Relaxed structures from a DFT study of HNEtMe adsorbed on Ru(0001), with a quarter layer of O in hcp hollows (2×2)

They can include metastable forms and reference structures, such as a clean host or a free molecule. Learned potentials proposed many of the starting structures, and made any amorphous part.

A slab (C3H9NO4Ru64), relaxed in r2SCAN+rVV10 with the first 32 atoms held:
81
Lattice="10.788 0 0 -5.394 9.3427 0 0 0 28" pbc="T T F"
Ru 0 1.557 5
Ru 2.697 1.557 5
Ru 5.394 1.557 5
Ru 8.091 1.557 5
Ru -1.349 3.893 5
Ru 1.349 3.893 5
Ru 4.045 3.893 5
Ru 6.743 3.893 5
Ru -2.697 6.229 5
Ru 0 6.229 5
Ru 2.697 6.229 5
Ru 5.394 6.229 5
Ru -4.045 8.564 5
Ru -1.349 8.564 5
Ru 1.349 8.564 5
Ru 4.045 8.564 5
Ru 1.349 0.779 7.126
Ru 4.045 0.779 7.126
Ru 6.743 0.779 7.126
Ru 9.44 0.779 7.126
Ru 0 3.114 7.126
Ru 2.697 3.114 7.126
Ru 5.394 3.114 7.126
Ru 8.091 3.114 7.126
Ru -1.349 5.45 7.126
Ru 1.349 5.45 7.126
Ru 4.045 5.45 7.126
Ru 6.743 5.45 7.126
Ru -2.697 7.786 7.126
Ru 0 7.786 7.126
Ru 2.697 7.786 7.126
Ru 5.394 7.786 7.126
Ru 0.009 1.554 9.215
Ru 5.402 1.554 9.213
Ru -2.689 6.225 9.211
Ru 2.705 6.224 9.214
Ru 2.701 1.54 9.278
Ru 8.098 1.528 9.268
Ru -1.323 3.905 9.268
Ru 1.335 3.901 9.271
Ru 4.064 3.897 9.283
Ru 6.717 3.908 9.268
Ru 0.003 6.202 9.267
Ru 5.4 6.199 9.271
Ru -4.017 8.574 9.271
Ru -1.372 8.578 9.265
Ru 1.379 8.575 9.269
Ru 4.022 8.579 9.266
Ru 3.982 0.725 11.346
Ru 8.09 3.114 11.264
Ru -0.016 3.197 11.346
Ru 1.273 5.423 11.344
Ru 0.002 7.788 11.263
Ru 5.395 7.786 11.265
Ru 1.428 0.718 11.355
Ru 6.835 0.728 11.359
Ru 9.367 0.736 11.362
Ru 2.683 3.111 11.361
Ru 5.408 3.202 11.355
Ru -1.263 5.401 11.357
Ru 4.14 5.413 11.354
Ru 6.671 5.409 11.363
Ru -2.695 7.873 11.361
Ru 2.701 7.875 11.361
O 0.011 1.555 12.501
O 5.42 1.558 12.493
O -2.685 6.225 12.497
O 2.723 6.228 12.5
N 2.68 3.197 13.64
H 1.143 4.655 13.626
H 3.524 3.762 13.736
H 3.844 1.473 14.028
H 2.084 1.247 14.149
C 1.584 3.941 14.326
C 2.913 1.924 14.359
H 0.804 3.213 14.557
H 2.799 5.448 15.263
H 2.966 2.097 15.438
C 2.066 4.692 15.552
H 1.227 5.206 16.022
H 2.514 4.034 16.299

A slab (C3H9NO4Ru64), relaxed in r2SCAN+rVV10 with the first 32 atoms held:
81
Lattice="10.788 0 0 -5.394 9.3427 0 0 0 28" pbc="T T F"
Ru 0 1.557 5
Ru 2.697 1.557 5
Ru 5.394 1.557 5
Ru 8.091 1.557 5
Ru -1.349 3.893 5
Ru 1.349 3.893 5
Ru 4.045 3.893 5
Ru 6.743 3.893 5
Ru -2.697 6.229 5
Ru 0 6.229 5
Ru 2.697 6.229 5
Ru 5.394 6.229 5
Ru -4.045 8.564 5
Ru -1.349 8.564 5
Ru 1.349 8.564 5
Ru 4.045 8.564 5
Ru 1.349 0.779 7.126
Ru 4.045 0.779 7.126
Ru 6.743 0.779 7.126
Ru 9.44 0.779 7.126
Ru 0 3.114 7.126
Ru 2.697 3.114 7.126
Ru 5.394 3.114 7.126
Ru 8.091 3.114 7.126
Ru -1.349 5.45 7.126
Ru 1.349 5.45 7.126
Ru 4.045 5.45 7.126
Ru 6.743 5.45 7.126
Ru -2.697 7.786 7.126
Ru 0 7.786 7.126
Ru 2.697 7.786 7.126
Ru 5.394 7.786 7.126
Ru 0.008 1.554 9.212
Ru 5.401 1.554 9.215
Ru -2.69 6.224 9.21
Ru 2.705 6.222 9.215
Ru 2.704 1.543 9.283
Ru 8.099 1.528 9.266
Ru -1.324 3.906 9.266
Ru 1.338 3.901 9.277
Ru 4.061 3.897 9.289
Ru 6.717 3.907 9.267
Ru 0.003 6.201 9.269
Ru 5.398 6.198 9.271
Ru -4.018 8.572 9.268
Ru -1.373 8.579 9.267
Ru 1.378 8.575 9.267
Ru 4.024 8.579 9.263
Ru 1.428 0.713 11.346
Ru 8.091 3.113 11.262
Ru -0.019 3.198 11.339
Ru 1.269 5.423 11.349
Ru 0.001 7.788 11.263
Ru 5.394 7.785 11.263
Ru 3.979 0.722 11.352
Ru 6.841 0.725 11.353
Ru 9.372 0.738 11.361
Ru 2.682 3.114 11.382
Ru 5.406 3.199 11.357
Ru -1.265 5.4 11.358
Ru 4.137 5.41 11.36
Ru 6.669 5.407 11.36
Ru -2.698 7.87 11.361
Ru 2.703 7.88 11.354
O 5.429 1.537 12.478
O 0.021 1.558 12.513
O -2.686 6.223 12.497
O 2.713 6.244 12.485
H 1.626 2.258 13.586
N 2.361 2.962 13.667
H 0.821 4.39 13.871
H 3.79 1.473 14.013
H 4.919 3.8 13.963
C 1.743 4.101 14.379
H 2.415 4.954 14.383
C 3.412 2.354 14.528
C 4.542 3.305 14.863
H 5.369 2.748 15.302
H 1.507 3.812 15.409
H 2.926 2.014 15.452
H 4.235 4.077 15.569

A slab (C3H9NO4Ru64), relaxed in r2SCAN+rVV10 with the first 32 atoms held:
81
Lattice="10.788 0 0 -5.394 9.3427 0 0 0 28" pbc="T T F"
Ru 0 1.557 5
Ru 2.697 1.557 5
Ru 5.394 1.557 5
Ru 8.091 1.557 5
Ru -1.349 3.893 5
Ru 1.349 3.893 5
Ru 4.045 3.893 5
Ru 6.743 3.893 5
Ru -2.697 6.229 5
Ru 0 6.229 5
Ru 2.697 6.229 5
Ru 5.394 6.229 5
Ru -4.045 8.564 5
Ru -1.349 8.564 5
Ru 1.349 8.564 5
Ru 4.045 8.564 5
Ru 1.349 0.779 7.126
Ru 4.045 0.779 7.126
Ru 6.743 0.779 7.126
Ru 9.44 0.779 7.126
Ru 0 3.114 7.126
Ru 2.697 3.114 7.126
Ru 5.394 3.114 7.126
Ru 8.091 3.114 7.126
Ru -1.349 5.45 7.126
Ru 1.349 5.45 7.126
Ru 4.045 5.45 7.126
Ru 6.743 5.45 7.126
Ru -2.697 7.786 7.126
Ru 0 7.786 7.126
Ru 2.697 7.786 7.126
Ru 5.394 7.786 7.126
Ru 0.008 1.553 9.214
Ru 5.401 1.553 9.213
Ru -2.69 6.224 9.211
Ru 2.704 6.223 9.215
Ru 2.701 1.539 9.283
Ru 8.095 1.526 9.269
Ru -1.322 3.904 9.269
Ru 1.335 3.901 9.274
Ru 4.063 3.898 9.274
Ru 6.721 3.908 9.264
Ru 0.004 6.199 9.271
Ru 5.401 6.2 9.268
Ru -4.016 8.575 9.272
Ru -1.374 8.578 9.268
Ru 1.376 8.574 9.269
Ru 4.021 8.577 9.265
Ru 8.091 3.112 11.263
Ru -0.013 3.195 11.346
Ru 5.41 3.194 11.343
Ru 4.136 5.417 11.348
Ru 0.001 7.786 11.265
Ru 5.394 7.786 11.264
Ru 1.427 0.718 11.357
Ru 3.976 0.721 11.352
Ru 6.827 0.726 11.362
Ru 9.359 0.73 11.358
Ru 2.701 3.128 11.362
Ru -1.265 5.399 11.361
Ru 1.267 5.416 11.352
Ru 6.667 5.406 11.357
Ru -2.697 7.869 11.363
Ru 2.696 7.87 11.362
O 0.001 1.534 12.495
O 5.395 1.536 12.499
O -2.691 6.22 12.497
O 2.705 6.22 12.5
N 2.775 3.09 13.641
H 4.81 3.68 13.628
H 2.834 2.076 13.737
H 0.698 2.962 14.027
H 1.398 4.593 14.149
C 3.971 3.657 14.329
C 1.559 3.536 14.358
H 3.737 4.697 14.565
H 4.658 1.842 15.257
H 1.68 3.401 15.437
C 4.376 2.856 15.551
H 5.244 3.318 16.023
H 3.582 2.798 16.297

A slab (C3H9NO4Ru64), relaxed in rev-vdW-DF2 with the first 32 atoms held:
81
Lattice="10.8452 0 0 -5.4226 9.3922 0 0 0 28.1484" pbc="T T F"
Ru 0 1.565 5.027
Ru 2.711 1.565 5.027
Ru 5.423 1.565 5.027
Ru 8.134 1.565 5.027
Ru -1.356 3.914 5.027
Ru 1.356 3.914 5.027
Ru 4.066 3.914 5.027
Ru 6.779 3.914 5.027
Ru -2.711 6.262 5.027
Ru 0 6.262 5.027
Ru 2.711 6.262 5.027
Ru 5.423 6.262 5.027
Ru -4.066 8.609 5.027
Ru -1.356 8.609 5.027
Ru 1.356 8.609 5.027
Ru 4.066 8.609 5.027
Ru 1.356 0.783 7.164
Ru 4.066 0.783 7.164
Ru 6.779 0.783 7.164
Ru 9.49 0.783 7.164
Ru 0 3.131 7.164
Ru 2.711 3.131 7.164
Ru 5.423 3.131 7.164
Ru 8.134 3.131 7.164
Ru -1.356 5.479 7.164
Ru 1.356 5.479 7.164
Ru 4.066 5.479 7.164
Ru 6.779 5.479 7.164
Ru -2.711 7.827 7.164
Ru 0 7.827 7.164
Ru 2.711 7.827 7.164
Ru 5.423 7.827 7.164
Ru 8.14 1.538 9.315
Ru 0.009 1.563 9.266
Ru 2.714 1.55 9.326
Ru 5.43 1.562 9.264
Ru -1.332 3.926 9.314
Ru 1.344 3.92 9.32
Ru 4.083 3.917 9.331
Ru 6.754 3.927 9.315
Ru 0.002 6.236 9.314
Ru 5.428 6.234 9.318
Ru -2.704 6.258 9.262
Ru 2.719 6.257 9.264
Ru -4.041 8.62 9.318
Ru -1.378 8.622 9.312
Ru 1.383 8.62 9.316
Ru 4.046 8.623 9.313
Ru 8.133 3.13 11.325
Ru 0.002 7.829 11.325
Ru 5.423 7.828 11.328
Ru 1.434 0.723 11.415
Ru 4.005 0.73 11.404
Ru 6.87 0.732 11.418
Ru 9.419 0.742 11.422
Ru 2.697 3.127 11.43
Ru -0.017 3.21 11.404
Ru 5.436 3.216 11.414
Ru -1.271 5.431 11.416
Ru 4.16 5.443 11.414
Ru 6.709 5.439 11.422
Ru 1.282 5.455 11.402
Ru -2.71 7.911 11.42
Ru 2.714 7.914 11.421
O 0.011 1.563 12.568
O 5.449 1.564 12.558
O -2.699 6.258 12.564
O 2.736 6.262 12.567
N 2.702 3.228 13.721
H 1.121 4.653 13.689
H 3.54 3.822 13.8
H 3.925 1.536 14.124
H 2.16 1.256 14.252
C 1.587 3.957 14.404
C 2.974 1.965 14.454
H 0.819 3.207 14.651
H 2.775 5.515 15.32
H 3.026 2.152 15.539
C 2.055 4.74 15.622
H 1.197 5.246 16.088
H 2.52 4.1 16.386

A slab (C3H9NO4Ru64), relaxed in vdW-DF2 with the first 32 atoms held:
81
Lattice="11.1785 0 0 -5.5893 9.6809 0 0 0 29.0136" pbc="T T F"
Ru 0 1.613 5.181
Ru 2.795 1.613 5.181
Ru 5.589 1.613 5.181
Ru 8.384 1.613 5.181
Ru -1.398 4.034 5.181
Ru 1.398 4.034 5.181
Ru 4.191 4.034 5.181
Ru 6.987 4.034 5.181
Ru -2.795 6.455 5.181
Ru 0 6.455 5.181
Ru 2.795 6.455 5.181
Ru 5.589 6.455 5.181
Ru -4.191 8.874 5.181
Ru -1.398 8.874 5.181
Ru 1.398 8.874 5.181
Ru 4.191 8.874 5.181
Ru 1.398 0.807 7.384
Ru 4.191 0.807 7.384
Ru 6.987 0.807 7.384
Ru 9.782 0.807 7.384
Ru 0 3.227 7.384
Ru 2.795 3.227 7.384
Ru 5.589 3.227 7.384
Ru 8.384 3.227 7.384
Ru -1.398 5.647 7.384
Ru 1.398 5.647 7.384
Ru 4.191 5.647 7.384
Ru 6.987 5.647 7.384
Ru -2.795 8.068 7.384
Ru 0 8.068 7.384
Ru 2.795 8.068 7.384
Ru 5.589 8.068 7.384
Ru 0.008 1.611 9.542
Ru 5.596 1.611 9.54
Ru -2.789 6.451 9.538
Ru 2.802 6.45 9.54
Ru 2.796 1.598 9.62
Ru 8.39 1.58 9.605
Ru -1.369 4.048 9.604
Ru 1.384 4.04 9.612
Ru 4.209 4.039 9.626
Ru 6.956 4.05 9.603
Ru 0.001 6.424 9.601
Ru 5.594 6.421 9.607
Ru -4.161 8.888 9.608
Ru -1.425 8.89 9.599
Ru 1.431 8.887 9.606
Ru 4.165 8.891 9.601
Ru 8.383 3.227 11.665
Ru 0.002 8.07 11.663
Ru 5.589 8.069 11.667
Ru 1.49 0.738 11.771
Ru 4.116 0.743 11.755
Ru 7.092 0.748 11.775
Ru 9.696 0.757 11.778
Ru 2.782 3.225 11.785
Ru -0.018 3.325 11.758
Ru 5.605 3.33 11.769
Ru -1.3 5.592 11.771
Ru 1.307 5.617 11.751
Ru 4.3 5.605 11.77
Ru 6.904 5.6 11.776
Ru -2.793 8.166 11.774
Ru 2.798 8.17 11.777
O 0.013 1.613 12.909
O 5.611 1.61 12.899
O -2.782 6.45 12.908
O 2.814 6.45 12.909
N 2.807 3.336 14.207
H 1.249 4.781 14.201
H 3.626 3.942 14.282
H 4.063 1.656 14.578
H 2.319 1.346 14.752
C 3.121 2.059 14.937
C 1.664 4.054 14.896
H 0.889 3.307 15.084
H 2.838 5.547 15.947
H 3.2 2.236 16.014
C 2.087 4.786 16.177
H 1.221 5.294 16.607
H 2.489 4.112 16.936
